Relaxed point defects in ScMo4N6 (P-31m)

Each is one defect in a periodic cell, named by the atoms that it adds and removes. Nearby atoms may have rearranged, and its site needn't be the most stable one. Unless it was free, the lattice is the bulk crystal's, which may come from another functional.

One N vacancy (Mo32N47Sc8, net moment 1 μB), relaxed in r2SCAN:
87
Lattice="0 0 -10.8403 10.0017 0 -10.8403 5.0009 -8.6617 10.8403" pbc="T T T"
N 8.292 0 -17.739
Mo 7.614 -1.384 -16.251
N 9.155 -1.475 -14.792
Mo 10.858 -4.325 -13.534
Mo 8.313 -2.904 -13.527
Mo 5.828 -1.413 -13.515
N 11.657 -5.789 -12.254
N 9.194 -4.331 -12.259
N 6.65 -2.865 -12.264
N 4.149 -1.465 -12.238
N 9.157 -1.469 -12.241
Sc 12.507 -7.218 -10.838
Sc 10.006 -2.884 -10.845
Sc 2.505 -1.428 -10.795
Sc 7.497 -1.449 -10.83
N 13.355 -5.811 -9.442
N 10.801 -4.334 -9.429
N 8.349 -2.863 -9.424
N 5.848 -1.471 -9.422
N 8.31 -0.006 -9.43
N 3.295 -0.005 -9.329
Mo 11.676 -5.759 -8.164
Mo 9.135 -4.327 -8.156
Mo 11.671 -2.918 -8.155
Mo 6.669 -2.923 -8.144
Mo 4.178 -1.465 -8.107
Mo 9.184 -1.427 -8.148
N 10.865 -7.176 -6.873
N 8.347 -5.807 -6.873
N 13.352 -5.829 -6.891
N 5.733 -4.339 -6.852
N 10.767 -4.333 -6.869
N 3.343 -2.893 -6.893
N 8.346 -2.841 -6.864
N 5.867 -1.514 -6.85
N 0.89 -1.484 -6.841
Mo 4.807 -2.695 -5.461
Mo 12.557 -7.233 -5.421
Mo 9.955 -5.842 -5.429
Mo 9.956 -2.894 -5.428
Mo 2.553 -1.446 -5.446
N 11.741 -8.659 -3.961
N 9.154 -7.193 -3.96
N 14.147 -7.184 -3.951
N 6.635 -5.846 -4.012
N 11.632 -5.823 -3.981
N 4.22 -4.316 -4.015
N 9.21 -4.32 -3.979
N 1.628 -2.818 -3.988
N 6.615 -2.802 -4.01
N 1.76 -0.006 -4.004
N 4.15 -1.471 -3.942
Mo 8.363 -8.656 -2.677
Mo 13.369 -8.659 -2.663
Mo 5.837 -7.243 -2.699
Mo 10.832 -7.238 -2.68
Mo 8.318 -5.755 -2.7
Mo 3.322 -5.745 -2.69
Mo 5.862 -4.325 -2.727
Mo 3.32 -2.906 -2.684
Mo 0.832 -1.412 -2.686
N 6.704 -8.657 -1.412
N 11.703 -8.659 -1.399
N 4.163 -7.185 -1.41
N 9.153 -7.188 -1.407
N 6.661 -5.804 -1.433
N 4.207 -4.329 -1.43
N 1.655 -2.854 -1.413
Sc 7.512 -7.23 0.041
Sc 5.018 -5.779 -0.014
Sc 10.001 -5.778 0.003
Sc 4.997 -2.887 -0.002
N 5.857 -7.199 1.418
N 10.859 -7.207 1.403
N 8.339 -5.785 1.404
N 5.802 -4.331 1.41
N 3.342 -2.867 1.404
N 0.849 -1.47 1.428
Mo 11.63 -8.66 2.684
Mo 4.189 -7.245 2.68
Mo 9.168 -7.205 2.704
Mo 6.672 -5.746 2.688
Mo 4.133 -4.348 2.665
Mo 6.636 -8.661 2.776
N 5.893 -7.19 4
Mo 7.631 -7.252 5.341
Mo 4.913 -5.85 5.401
